Relaxed point defects in Zn2AlO2N (Cmc21)

Each is one defect in a periodic cell, named by the atoms that it adds and removes. Nearby atoms may have rearranged, and its site needn't be the most stable one. Unless it was free, the lattice is the bulk crystal's, which may come from another functional.

O in place of one Al atom (Al11N12O25Zn24, charge +3), relaxed in r2SCAN:
72
Lattice="-9.4628 0 0 -4.7314 8.2959 0 0 0 -10.3382" pbc="T T T"
Zn -7.889 0.943 -10.303
Zn -1.551 0.956 -10.295
O -6.207 1.846 -9.805
O -3.252 1.837 -9.795
O -10.951 4.612 -9.831
O -7.957 4.611 -9.836
O -12.751 7.374 -9.753
O -6.173 7.376 -9.766
N -4.719 4.758 -9.6
N -9.463 7.531 -9.587
N -9.474 2.23 -9.362
O -9.498 2.258 -8.02
Zn -11.1 4.632 -7.863
Zn -7.832 4.62 -7.865
Zn -6.18 1.868 -7.798
Zn -3.294 1.864 -7.788
Al -4.731 4.676 -7.772
Al -9.464 7.355 -7.767
Zn -12.67 7.326 -7.704
Zn -6.263 7.326 -7.714
N -9.468 3.431 -7.334
O -6.196 3.748 -7.216
O -3.262 3.748 -7.22
O -10.898 6.426 -7.198
O -8.028 6.423 -7.206
O -7.519 0.782 -7.076
O -1.947 0.779 -7.078
N -4.739 0.792 -6.995
N -4.736 6.356 -7.014
Zn -7.902 0.909 -5.184
Zn -1.561 0.902 -5.184
Al -9.463 3.496 -5.242
Al -4.73 6.415 -5.158
Al -4.735 0.857 -5.1
Zn -6.219 3.703 -5.14
Zn -3.231 3.696 -5.143
Zn -10.972 6.456 -5.144
Zn -7.952 6.452 -5.147
O -10.885 4.458 -4.764
O -8.033 4.451 -4.764
O -6.194 1.781 -4.591
O -3.271 1.772 -4.592
O -12.712 7.275 -4.594
O -6.214 7.272 -4.599
N -9.464 1.847 -4.475
N -4.72 4.719 -4.46
N -9.459 7.451 -4.44
Al -9.463 1.842 -2.604
Zn -6.241 1.788 -2.564
Zn -3.222 1.785 -2.564
Zn -10.972 4.544 -2.642
Zn -7.952 4.543 -2.644
Al -4.73 4.652 -2.62
Zn -12.685 7.311 -2.575
Zn -6.242 7.31 -2.575
Al -9.462 7.388 -2.603
O -6.206 3.741 -2.078
O -3.254 3.738 -2.08
O -8.013 0.981 -1.953
O -1.447 0.981 -1.951
O -10.925 6.473 -2.043
O -8.001 6.469 -2.047
N -4.734 0.779 -1.852
N -9.464 3.536 -1.868
N -4.733 6.325 -1.844
Zn -6.193 3.791 -0.078
Zn -3.249 3.78 -0.077
Al -9.454 3.866 -0.086
Al -4.728 0.904 -0.03
Al -4.73 6.439 -0.013
Zn -10.99 6.587 -0.031
Zn -7.932 6.589 -0.032

O in place of one Al atom (Al11N12O25Zn24, charge -1), loosely relaxed in r2SCAN:
72
Lattice="-9.4628 0 0 -4.7314 8.2959 0 0 0 -10.3382" pbc="T T T"
Zn -1.476 1.057 -10.221
Zn -7.986 1.068 -10.085
O -10.96 4.676 -9.856
O -7.969 4.652 -9.868
O -3.262 1.837 -9.805
O -6.176 1.85 -9.816
O -12.749 7.386 -9.79
O -6.166 7.387 -9.807
N -4.725 4.765 -9.611
N -9.452 7.54 -9.597
N -9.491 2.227 -9.475
O -9.829 2.29 -8.031
Zn -7.896 4.501 -7.838
Zn -11.036 4.631 -7.81
Al -4.713 4.627 -7.776
Al -9.454 7.417 -7.751
Zn -6.242 1.774 -7.734
Zn -3.201 1.763 -7.73
Zn -6.226 7.26 -7.724
Zn -12.723 7.361 -7.691
N -9.497 3.534 -7.281
O -7.793 0.856 -7.16
O -6.174 3.731 -7.223
O -3.251 3.722 -7.236
O -8.06 6.377 -7.236
O -10.919 6.491 -7.21
O -1.892 0.621 -6.992
N -4.748 0.795 -7.007
N -4.716 6.275 -7
Zn -7.969 0.947 -5.27
Al -9.468 3.529 -5.328
Al -4.725 0.875 -5.183
Zn -1.48 0.925 -5.2
Zn -6.224 3.693 -5.182
Zn -3.219 3.69 -5.186
Al -4.721 6.379 -5.165
Zn -10.967 6.511 -5.187
Zn -7.932 6.502 -5.22
O -10.889 4.507 -4.738
O -8.032 4.49 -4.748
O -6.195 1.773 -4.583
O -3.279 1.788 -4.569
O -6.184 7.244 -4.562
O -12.726 7.28 -4.579
N -9.456 1.926 -4.435
N -4.716 4.691 -4.439
N -9.441 7.476 -4.443
Zn -10.966 4.57 -2.664
Zn -7.963 4.562 -2.673
Zn -6.264 1.783 -2.562
Zn -3.215 1.788 -2.571
Al -9.456 1.886 -2.591
Al -4.724 4.648 -2.609
Zn -6.227 7.346 -2.559
Zn -12.694 7.376 -2.555
Al -9.453 7.415 -2.614
O -6.208 3.758 -2.061
O -3.248 3.751 -2.055
O -10.926 6.512 -2.062
O -7.992 6.498 -2.06
O -1.444 1 -1.956
O -8.022 1.009 -1.92
N -9.466 3.586 -1.87
N -4.733 0.796 -1.846
N -4.722 6.326 -1.848
Al -9.475 3.836 -0.056
Al -4.724 0.919 -0.01
Zn -6.228 3.774 -0.026
Zn -3.222 3.769 -0.016
Al -4.722 6.45 -0.015
Zn -10.991 6.619 -0.015
Zn -7.927 6.597 -0.013

O in place of one Al atom (Al11N12O25Zn24, charge -3), loosely relaxed in r2SCAN:
72
Lattice="-9.4628 0 0 -4.7314 8.2959 0 0 0 -10.3382" pbc="T T T"
Zn -7.916 0.971 -10.259
Zn -3.2 3.697 -10.31
Zn -1.46 0.966 -10.227
N -9.415 1.987 -9.875
O -7.989 4.544 -9.851
O -6.143 1.809 -9.848
O -3.229 1.779 -9.772
O -10.922 4.592 -9.847
O -12.716 7.294 -9.801
O -6.192 7.268 -9.825
N -4.728 4.713 -9.631
N -9.447 7.512 -9.639
Zn -6.256 1.771 -7.767
Zn -8.12 4.233 -7.822
Al -4.764 4.615 -7.793
Zn -11.072 4.684 -7.799
Zn -6.312 7.082 -7.8
Al -9.454 7.424 -7.79
Zn -12.782 7.441 -7.722
Zn -2.964 1.756 -7.638
O -8.178 6.215 -7.34
O -6.242 3.744 -7.238
O -3.306 3.772 -7.24
O -10.968 6.577 -7.237
N -4.72 0.845 -7.093
O -7.833 0.923 -7.147
O -10.433 2.326 -7.06
N -4.722 6.273 -7.03
N -9.729 3.604 -6.932
O -2.226 0.153 -6.705
Zn -1.286 1.108 -5.379
Zn -7.815 6.757 -5.381
Al -4.663 0.937 -5.261
Zn -7.953 1.052 -5.253
Zn -3.18 3.744 -5.219
Zn -6.236 3.773 -5.192
Al -4.695 6.397 -5.187
Zn -10.925 6.575 -5.21
Al -9.467 3.713 -5.105
O -7.976 4.637 -4.696
O -6.135 1.834 -4.648
O -3.243 1.859 -4.626
O -10.938 4.638 -4.59
O -12.699 7.32 -4.641
O -6.098 7.235 -4.515
N -9.398 7.549 -4.479
N -9.387 2.034 -4.355
N -4.686 4.713 -4.445
Zn -7.926 4.634 -2.681
Zn -6.201 1.803 -2.636
Zn -3.164 1.8 -2.642
Zn -10.991 4.629 -2.585
Al -4.702 4.655 -2.616
Zn -12.68 7.378 -2.625
Zn -6.192 7.367 -2.576
Al -9.415 7.46 -2.644
Al -9.423 1.922 -2.511
O -7.927 0.989 -2.078
O -1.447 0.993 -2.051
O -6.185 3.771 -2.074
O -10.898 6.581 -2.067
O -3.25 3.752 -2.026
O -7.971 6.546 -2.049
N -4.683 0.834 -1.866
N -9.443 3.684 -1.933
N -4.682 6.33 -1.857
Al -9.461 3.658 -0.089
Al -4.682 0.901 -0.021
Zn -6.244 3.73 -0.034
Al -4.704 6.397 -0.029
Zn -10.962 6.537 -0.022
Zn -7.965 6.477 -0.009

O in place of one Al atom (Al11N12O25Zn24, charge +2, atomic moments summing to 0.8 μB), relaxed in r2SCAN:
72
Lattice="-9.4628 0 0 -4.7314 8.2959 0 0 0 -10.3382" pbc="T T T"
Zn -7.911 0.966 -10.278
Zn -1.539 0.971 -10.267
O -6.204 1.84 -9.806
O -3.257 1.832 -9.796
O -10.957 4.621 -9.831
O -7.96 4.615 -9.828
O -12.755 7.376 -9.77
O -6.171 7.375 -9.78
N -4.72 4.755 -9.602
N -9.461 7.526 -9.594
N -9.465 2.229 -9.373
O -9.474 2.253 -8.009
Zn -11.098 4.625 -7.854
Zn -6.191 1.845 -7.778
Zn -3.283 1.843 -7.768
Zn -7.827 4.622 -7.85
Al -4.729 4.67 -7.771
Al -9.465 7.364 -7.768
Zn -12.693 7.333 -7.704
Zn -6.239 7.327 -7.717
N -9.472 3.435 -7.33
O -6.195 3.742 -7.218
O -3.261 3.742 -7.22
O -10.896 6.427 -7.206
O -8.03 6.428 -7.21
O -7.603 0.813 -7.105
O -1.859 0.805 -7.111
N -4.738 0.775 -6.991
N -4.735 6.333 -7.013
Zn -7.924 0.915 -5.202
Zn -1.529 0.91 -5.21
Al -9.463 3.498 -5.238
Al -4.73 6.397 -5.169
Zn -10.974 6.463 -5.16
Zn -7.946 6.46 -5.16
Al -4.733 0.851 -5.115
Zn -6.22 3.693 -5.146
Zn -3.236 3.69 -5.145
O -10.888 4.463 -4.761
O -8.035 4.46 -4.759
O -6.191 1.77 -4.591
O -3.267 1.764 -4.596
O -12.717 7.271 -4.594
O -6.205 7.273 -4.598
N -9.462 1.864 -4.455
N -4.726 4.708 -4.45
N -9.458 7.446 -4.44
Zn -6.246 1.781 -2.57
Zn -3.22 1.778 -2.574
Al -9.465 1.85 -2.599
Zn -10.973 4.545 -2.644
Zn -7.953 4.543 -2.645
Al -4.73 4.648 -2.619
Zn -12.692 7.32 -2.578
Zn -6.239 7.322 -2.577
Al -9.463 7.389 -2.606
O -6.208 3.74 -2.07
O -3.253 3.735 -2.075
O -10.93 6.477 -2.047
O -7.998 6.472 -2.049
N -4.734 0.778 -1.853
O -8.018 0.984 -1.944
O -1.447 0.986 -1.936
N -9.465 3.544 -1.857
N -4.735 6.323 -1.847
Zn -6.196 3.781 -0.065
Zn -3.249 3.77 -0.068
Al -9.459 3.866 -0.072
Al -4.729 0.901 -0.029
Al -4.729 6.435 -0.017
Zn -10.996 6.593 -0.028
Zn -7.929 6.59 -0.029

O in place of one Al atom (Al11N12O25Zn24, charge -2, atomic moments summing to 0.8 μB), loosely relaxed in r2SCAN:
72
Lattice="-9.4628 0 0 -4.7314 8.2959 0 0 0 -10.3382" pbc="T T T"
Zn -1.484 0.955 -10.27
Zn -7.961 0.98 -10.215
O -6.172 1.799 -9.835
O -3.251 1.787 -9.804
N -9.47 1.99 -9.764
O -8.004 4.544 -9.832
O -10.93 4.594 -9.845
O -12.727 7.297 -9.807
O -6.197 7.272 -9.825
N -4.725 4.707 -9.624
N -9.45 7.508 -9.616
Zn -6.275 1.77 -7.757
Zn -8.006 4.411 -7.804
Al -4.733 4.61 -7.786
Zn -11.073 4.708 -7.817
Zn -6.243 7.169 -7.784
Al -9.45 7.441 -7.766
Zn -3.088 1.776 -7.729
Zn -12.758 7.418 -7.728
O -10.129 2.435 -7.405
O -8.111 6.32 -7.267
O -6.215 3.743 -7.227
O -3.266 3.741 -7.232
O -10.949 6.573 -7.216
N -4.742 0.844 -7.061
O -7.832 0.897 -7.146
N -9.637 3.675 -7.003
N -4.705 6.266 -7.021
O -2.079 0.391 -6.886
Zn -7.953 1.016 -5.259
Zn -1.347 1.016 -5.309
Zn -7.87 6.631 -5.282
Al -4.684 0.926 -5.235
Zn -6.22 3.739 -5.187
Zn -3.19 3.736 -5.191
Al -4.701 6.398 -5.183
Zn -10.945 6.578 -5.194
Al -9.453 3.688 -5.135
O -7.975 4.602 -4.679
O -6.157 1.817 -4.613
O -3.245 1.839 -4.615
O -10.917 4.615 -4.624
O -12.715 7.315 -4.609
O -6.131 7.274 -4.565
N -9.41 7.536 -4.461
N -9.427 2.006 -4.412
N -4.7 4.716 -4.441
Zn -6.226 1.788 -2.596
Zn -3.19 1.791 -2.622
Al -9.445 1.9 -2.565
Zn -10.981 4.609 -2.596
Zn -7.929 4.599 -2.645
Al -4.713 4.647 -2.612
Zn -6.209 7.345 -2.585
Zn -12.69 7.368 -2.59
Al -9.431 7.442 -2.628
O -1.453 0.979 -2.054
O -6.189 3.757 -2.059
O -7.981 6.522 -2.05
O -10.909 6.552 -2.06
O -7.972 0.99 -2.045
O -3.249 3.747 -2.047
N -4.703 0.815 -1.857
N -9.452 3.632 -1.913
N -4.706 6.321 -1.856
Al -9.478 3.654 -0.065
Al -4.71 0.892 -0.019
Zn -6.245 3.722 -0.018
Zn -3.205 3.707 -0.006
Al -4.716 6.392 -0.025
Zn -10.967 6.543 -0.015
Zn -7.965 6.49 -0.005

N in place of one Zn atom (Al12N13O24Zn23, charge +1), loosely relaxed in r2SCAN:
72
Lattice="-9.4628 0 0 -4.7314 8.2959 0 0 0 -10.3382" pbc="T T T"
Al -4.748 0.896 -10.312
N -8.273 1.181 -10.299
Zn -3.251 3.739 -10.333
Al -4.695 6.379 -10.329
Zn -7.932 6.496 -10.336
Zn -11.002 6.598 -10.297
N -9.103 1.893 -9.985
O -8.001 4.533 -9.856
O -3.181 1.773 -9.81
O -10.913 4.488 -9.846
O -6.158 7.343 -9.804
O -6.071 1.873 -9.697
O -12.718 7.138 -9.678
N -4.756 4.705 -9.599
N -9.416 7.488 -9.603
Zn -3.206 1.795 -7.753
Zn -10.989 4.573 -7.804
Zn -7.915 4.552 -7.787
Al -4.736 4.635 -7.771
Al -9.441 7.405 -7.766
Zn -6.242 1.77 -7.746
Zn -12.686 7.326 -7.732
Zn -6.211 7.321 -7.745
O -1.459 0.959 -7.198
O -6.202 3.736 -7.201
O -3.253 3.733 -7.224
O -10.899 6.494 -7.207
O -7.971 6.492 -7.226
O -7.95 0.941 -7.082
N -9.458 3.631 -7.067
N -4.698 0.787 -7.019
N -4.735 6.309 -7.01
Al -9.433 1.837 -6.844
Al -4.733 0.892 -5.192
Zn -6.223 3.741 -5.188
Al -9.486 3.797 -5.221
Zn -3.234 3.76 -5.192
Al -4.721 6.381 -5.186
Zn -10.967 6.543 -5.187
Zn -7.97 6.511 -5.198
Zn -1.687 0.86 -5.098
Zn -7.817 0.882 -4.901
N -9.529 1.973 -4.765
O -6.141 1.833 -4.614
O -3.292 1.823 -4.613
O -10.952 4.601 -4.633
O -7.996 4.573 -4.636
O -12.726 7.249 -4.599
O -6.198 7.282 -4.621
N -4.733 4.72 -4.42
N -9.45 7.513 -4.42
Al -9.484 1.894 -2.844
Zn -3.289 1.848 -2.603
Zn -11.029 4.616 -2.613
Zn -7.913 4.569 -2.625
Al -4.734 4.65 -2.592
Zn -6.226 7.255 -2.613
Al -9.458 7.42 -2.582
O -8.005 0.998 -2.548
Zn -6.226 1.792 -2.52
Zn -12.688 7.336 -2.514
O -1.451 0.99 -2.179
N -9.486 3.542 -1.997
O -6.203 3.745 -2.045
O -3.265 3.75 -2.033
O -10.916 6.514 -2.008
O -7.991 6.494 -2.036
N -4.709 0.799 -1.814
N -4.73 6.324 -1.829
Zn -1.793 0.74 -0.277
Al -9.457 3.865 -0.222
Zn -6.211 3.689 -0.014

N in place of one Zn atom (Al12N13O24Zn23, charge -1, atomic moments summing to 1.4 μB), loosely relaxed in r2SCAN:
72
Lattice="-9.4628 0 0 -4.7314 8.2959 0 0 0 -10.3382" pbc="T T T"
Al -4.695 0.886 -10.333
N -8.489 1.809 -10.324
Zn -6.263 3.647 -10.332
Zn -3.24 3.733 -10.333
Zn -11.002 6.586 -10.316
O -3.178 1.773 -9.805
O -10.924 4.547 -9.838
O -8.014 4.554 -9.796
O -6.18 7.291 -9.797
O -5.957 1.875 -9.673
O -12.725 7.178 -9.732
N -4.766 4.7 -9.62
N -9.415 7.483 -9.609
N -9.552 1.945 -9.538
Zn -6.247 1.757 -7.768
Zn -3.252 1.796 -7.775
Zn -7.949 4.546 -7.755
Zn -10.999 4.588 -7.808
Al -4.753 4.635 -7.791
Zn -12.71 7.346 -7.792
Zn -6.243 7.303 -7.752
Al -9.457 7.405 -7.776
Al -9.46 1.865 -7.641
O -8.001 0.975 -7.164
O -1.485 0.962 -7.226
O -6.212 3.74 -7.198
O -3.275 3.736 -7.229
O -10.925 6.508 -7.22
O -7.998 6.487 -7.21
N -9.496 3.592 -7.052
N -4.715 0.776 -7.009
N -4.744 6.312 -7.027
Al -4.737 0.883 -5.183
Zn -1.547 0.95 -5.18
Al -9.5 3.68 -5.214
Zn -6.244 3.722 -5.176
Zn -3.24 3.739 -5.184
Al -4.733 6.398 -5.198
Zn -10.978 6.534 -5.189
Zn -7.965 6.5 -5.174
Zn -7.958 0.971 -5.023
O -10.956 4.59 -4.661
O -12.736 7.286 -4.662
O -6.174 1.807 -4.645
O -3.276 1.795 -4.623
O -8.019 4.554 -4.645
O -6.202 7.312 -4.634
N -9.549 2.006 -4.506
N -4.744 4.724 -4.437
N -9.459 7.499 -4.426
Al -9.437 1.883 -2.658
Zn -3.201 1.8 -2.585
Zn -7.951 4.544 -2.602
Zn -11.002 4.592 -2.616
Al -4.741 4.637 -2.601
Zn -6.221 7.313 -2.59
Al -9.455 7.412 -2.591
O -7.957 0.951 -2.515
Zn -6.231 1.77 -2.513
Zn -12.691 7.335 -2.549
O -6.208 3.737 -2.052
O -3.269 3.735 -2.053
O -7.984 6.492 -2.055
O -1.427 0.97 -2.043
O -10.918 6.511 -2.037
N -9.501 3.577 -1.908
N -4.731 6.313 -1.853
N -4.685 0.794 -1.839
Al -9.456 3.701 -0.086
Zn -1.545 0.867 -0.048
Al -4.698 6.383 -0.009
Zn -7.936 6.479 -0.012

N in place of one Zn atom (Al12N13O24Zn23, charge -3), loosely relaxed in r2SCAN:
72
Lattice="-9.4628 0 0 -4.7314 8.2959 0 0 0 -10.3382" pbc="T T T"
Al -9.305 3.644 -10.295
Zn -6.321 3.714 -10.335
Zn -3.156 3.676 -10.281
Zn -10.96 6.573 -10.332
O -7.946 4.839 -9.984
O -3.067 1.71 -9.869
O -5.759 1.972 -9.845
O -10.853 4.61 -9.844
O -12.699 7.186 -9.769
O -6.122 7.272 -9.81
N -4.707 4.676 -9.636
N -9.427 7.543 -9.637
N -9.799 2.072 -9.444
N -8.252 2.443 -9.222
Zn -6.524 1.69 -8.081
Zn -8.016 4.311 -7.941
Zn -3.268 1.726 -7.828
Zn -10.98 4.535 -7.823
Al -4.773 4.577 -7.809
Zn -12.744 7.304 -7.819
Zn -6.253 7.29 -7.759
Al -9.485 7.414 -7.806
Al -9.45 1.89 -7.687
O -8.028 6.483 -7.26
O -1.514 0.928 -7.166
O -6.235 3.71 -7.218
O -3.284 3.693 -7.243
O -10.947 6.49 -7.237
N -4.859 0.82 -7.1
O -8.13 0.824 -7.023
N -4.758 6.254 -7.038
N -9.562 3.587 -6.92
Al -4.787 0.884 -5.268
Zn -7.975 6.462 -5.258
Zn -1.513 0.949 -5.187
Zn -6.258 3.691 -5.216
Zn -3.21 3.717 -5.214
Al -4.733 6.357 -5.215
Zn -11 6.486 -5.207
Zn -7.976 0.939 -5.055
Al -9.499 3.663 -5.13
O -3.297 1.766 -4.688
O -6.199 7.275 -4.67
O -6.204 1.776 -4.615
O -8.008 4.547 -4.602
O -10.957 4.569 -4.554
O -12.749 7.246 -4.613
N -4.734 4.68 -4.454
N -9.471 7.489 -4.516
N -9.519 1.979 -4.42
Al -9.435 7.403 -2.682
Zn -3.17 1.781 -2.647
Al -9.413 1.851 -2.595
Zn -7.932 4.541 -2.555
Al -4.705 4.598 -2.614
Zn -6.182 7.275 -2.646
Zn -6.234 1.751 -2.481
Zn -10.927 4.538 -2.501
Zn -12.661 7.318 -2.522
O -7.96 0.928 -2.269
O -7.96 6.516 -2.153
O -1.427 0.916 -2.105
O -6.177 3.72 -2.086
O -3.235 3.701 -2.053
O -10.873 6.499 -2.073
N -4.645 0.765 -1.924
N -4.708 6.276 -1.868
N -9.418 3.515 -1.817
Zn -1.323 0.848 -0.096
Al -4.587 0.894 -0.084
Zn -7.911 6.667 -0.089
Al -4.665 6.352 -0.017

N in place of one Zn atom (Al12N13O24Zn23, charge +2, atomic moments summing to 0.8 μB), loosely relaxed in r2SCAN:
72
Lattice="-9.4628 0 0 -4.7314 8.2959 0 0 0 -10.3382" pbc="T T T"
Al -4.73 0.918 -10.319
N -8.22 1.128 -10.256
Zn -10.995 6.565 -10.309
N -9.037 1.863 -9.981
O -3.168 1.779 -9.812
O -10.897 4.487 -9.836
O -7.982 4.543 -9.848
O -6.193 7.332 -9.81
O -6.01 1.966 -9.675
N -4.718 4.69 -9.59
O -12.748 6.966 -9.642
N -9.459 7.515 -9.598
Zn -10.976 4.574 -7.778
Zn -7.926 4.564 -7.76
Al -9.454 7.418 -7.756
Zn -6.239 1.782 -7.705
Zn -3.195 1.793 -7.746
Al -4.726 4.63 -7.721
Zn -12.681 7.328 -7.696
Zn -6.225 7.329 -7.738
O -1.458 0.957 -7.201
O -6.204 3.745 -7.213
O -3.243 3.733 -7.232
O -10.905 6.497 -7.208
O -7.982 6.501 -7.237
O -7.949 0.939 -7.11
N -9.453 3.624 -7.058
N -4.696 0.799 -7.017
N -4.743 6.317 -7.022
Al -9.433 1.83 -6.841
Al -4.733 0.896 -5.189
Zn -6.233 3.746 -5.185
Al -9.483 3.795 -5.213
Zn -3.225 3.761 -5.19
Al -4.731 6.382 -5.193
Zn -10.968 6.538 -5.184
Zn -7.984 6.515 -5.201
Zn -1.686 0.863 -5.099
Zn -7.815 0.879 -4.901
N -9.519 1.967 -4.765
O -6.147 1.839 -4.62
O -3.291 1.828 -4.617
O -10.95 4.599 -4.626
O -7.995 4.579 -4.636
O -12.734 7.251 -4.612
O -6.209 7.28 -4.641
N -4.733 4.717 -4.437
N -9.458 7.518 -4.419
Al -9.476 1.89 -2.842
Zn -3.288 1.852 -2.616
Zn -11.017 4.612 -2.615
Zn -7.917 4.58 -2.638
Al -4.727 4.651 -2.616
Zn -6.248 7.26 -2.645
Al -9.47 7.429 -2.583
O -8.001 0.994 -2.514
Zn -6.227 1.796 -2.541
Zn -12.693 7.332 -2.54
O -1.449 0.989 -2.185
N -9.473 3.535 -1.986
O -6.195 3.761 -2.026
O -3.265 3.758 -2.029
O -10.926 6.515 -2.004
O -8.003 6.501 -2.03
N -4.749 6.326 -1.854
N -4.712 0.812 -1.814
Zn -1.802 0.733 -0.299
Al -9.441 3.863 -0.217
Zn -6.248 3.706 -0.041
Zn -3.201 3.721 -0.014
Al -4.769 6.386 -0.041
Zn -7.981 6.514 -0.005

N in place of one Zn atom (Al12N13O24Zn23, charge -2, atomic moments summing to 0.7 μB), loosely relaxed in r2SCAN:
72
Lattice="-9.4628 0 0 -4.7314 8.2959 0 0 0 -10.3382" pbc="T T T"
Zn -6.308 3.684 -10.319
Zn -3.184 3.709 -10.303
Zn -10.973 6.564 -10.331
O -3.157 1.742 -9.849
O -5.907 1.902 -9.769
O -10.87 4.575 -9.849
O -7.986 4.738 -9.847
O -12.705 7.174 -9.758
O -6.147 7.297 -9.821
N -4.736 4.683 -9.631
N -9.428 7.515 -9.623
N -9.817 1.99 -9.499
N -8.408 2.264 -9.47
Zn -6.376 1.723 -7.903
Zn -3.224 1.746 -7.811
Zn -10.962 4.536 -7.821
Zn -7.955 4.529 -7.82
Al -4.749 4.596 -7.803
Zn -12.697 7.299 -7.813
Zn -6.216 7.318 -7.771
Al -9.461 7.415 -7.792
Al -9.413 1.855 -7.721
O -1.47 0.941 -7.169
O -6.216 3.714 -7.213
O -3.26 3.706 -7.242
O -10.91 6.48 -7.225
O -7.99 6.506 -7.228
N -4.772 0.805 -7.059
O -8.037 0.869 -7.08
N -9.467 3.575 -7.018
N -4.737 6.275 -7.037
Al -4.754 0.879 -5.23
Zn -1.512 0.946 -5.181
Al -9.469 3.656 -5.199
Zn -6.235 3.691 -5.194
Zn -3.208 3.725 -5.204
Al -4.719 6.366 -5.209
Zn -10.977 6.502 -5.195
Zn -7.955 6.482 -5.206
Zn -7.954 0.932 -5.065
O -3.277 1.777 -4.672
O -6.185 7.283 -4.662
O -6.187 1.777 -4.621
O -7.995 4.545 -4.63
O -10.929 4.561 -4.627
O -12.732 7.254 -4.623
N -9.499 1.984 -4.471
N -9.455 7.491 -4.472
N -4.725 4.69 -4.445
Zn -3.213 1.788 -2.643
Al -9.425 1.857 -2.641
Zn -10.954 4.549 -2.568
Zn -7.935 4.535 -2.588
Al -4.719 4.607 -2.605
Zn -6.197 7.273 -2.637
Al -9.443 7.402 -2.638
Zn -6.255 1.749 -2.49
Zn -12.671 7.323 -2.52
O -7.98 0.934 -2.291
O -1.449 0.933 -2.144
O -6.19 3.721 -2.062
O -3.244 3.71 -2.056
O -10.89 6.49 -2.065
O -7.971 6.497 -2.104
N -4.676 0.774 -1.885
N -9.445 3.53 -1.872
N -4.719 6.285 -1.863
Zn -1.496 0.866 -0.158
Zn -7.925 6.587 -0.052
Al -4.668 0.89 -0.042
Al -9.365 3.647 -0.039
Al -4.681 6.367 -0.016

N in place of one Al atom (Al11N13O24Zn24, charge +2), loosely relaxed in r2SCAN:
72
Lattice="-9.4628 0 0 -4.7314 8.2959 0 0 0 -10.3382" pbc="T T T"
Zn -7.791 0.889 -10.284
Zn -1.526 0.968 -10.297
O -6.178 1.822 -9.786
O -3.25 1.827 -9.819
O -10.949 4.611 -9.795
O -7.975 4.573 -9.81
O -12.753 7.341 -9.77
O -6.189 7.356 -9.791
N -4.729 4.749 -9.6
N -9.451 7.509 -9.606
N -9.664 2.192 -9.264
N -9.905 2.317 -7.993
Zn -3.281 1.874 -7.815
Zn -7.907 4.472 -7.819
Al -4.737 4.646 -7.767
Zn -11.131 4.715 -7.817
Zn -6.262 7.119 -7.824
Al -9.429 7.393 -7.771
Zn -6.17 1.751 -7.699
Zn -12.706 7.402 -7.685
O -1.23 1.402 -7.42
N -9.553 3.365 -7.25
O -7.784 0.916 -7.183
O -6.195 3.726 -7.218
O -3.255 3.755 -7.212
O -8.003 6.395 -7.246
O -10.878 6.494 -7.178
N -4.593 0.767 -7.01
N -4.727 6.333 -7.017
Zn -7.924 0.94 -5.264
Al -4.694 0.848 -5.169
Al -9.501 3.51 -5.231
Zn -6.229 3.68 -5.169
Zn -7.969 6.438 -5.18
Al -4.73 6.4 -5.176
Zn -3.25 3.709 -5.14
Zn -10.979 6.497 -5.136
Zn -1.501 0.925 -5.005
O -8.052 4.46 -4.77
O -10.91 4.486 -4.727
O -6.157 1.758 -4.613
O -3.227 1.765 -4.608
O -12.733 7.289 -4.597
O -6.219 7.298 -4.648
N -9.421 1.894 -4.414
N -4.751 4.715 -4.448
N -9.441 7.458 -4.44
Al -9.439 1.849 -2.567
Zn -6.234 1.774 -2.594
Zn -3.225 1.786 -2.556
Zn -10.968 4.54 -2.633
Zn -7.963 4.519 -2.64
Al -4.742 4.641 -2.616
Zn -12.691 7.311 -2.583
Zn -6.252 7.301 -2.574
Al -9.46 7.387 -2.61
O -6.213 3.729 -2.06
O -3.26 3.738 -2.068
O -8 6.455 -2.061
O -1.443 0.967 -1.966
O -10.928 6.475 -2.049
N -4.73 0.774 -1.854
O -8.002 0.97 -1.922
N -4.741 6.32 -1.854
N -9.472 3.532 -1.819
Zn -3.243 3.773 -0.052
Al -4.717 0.891 -0.026
Zn -6.205 3.747 -0.037
Al -9.468 3.799 -0.022
Al -4.728 6.419 -0.026
Zn -7.958 6.529 -0.041
Zn -10.975 6.561 -0.025
